Relaxed crystal structures

GaSbS4 (P2/m), relaxed in r2SCAN+rVV10:
{"group": "P2/m", "cell": {"a": 6.117, "b": 3.551, "c": 5.899, "beta": 89.84}, "sites": [["Ga", "1a", 0, 0, 0], ["Sb", "1e", 0.5, 0.5, 0], ["S", "2m", 0.3285, 0, 0.2497], ["S", "2n", 0.1635, 0.5, 0.7646]]}

BiInS4 (P2/m), relaxed in r2SCAN+rVV10:
{"group": "P2/m", "cell": {"a": 6.512, "b": 3.784, "c": 5.676, "beta": 89.89}, "sites": [["In", "1a", 0, 0, 0], ["Bi", "1e", 0.5, 0.5, 0], ["S", "2m", 0.3291, 0, 0.2689], ["S", "2n", 0.1654, 0.5, 0.7386]]}

InAsS4 (P2/m), relaxed in r2SCAN+rVV10:
{"group": "P2/m", "cell": {"a": 6.236, "b": 3.528, "c": 5.801, "beta": 89.49}, "sites": [["In", "1a", 0, 0, 0], ["As", "1e", 0.5, 0.5, 0], ["S", "2m", 0.349, 0, 0.2452], ["S", "2n", 0.1975, 0.5, 0.751]]}
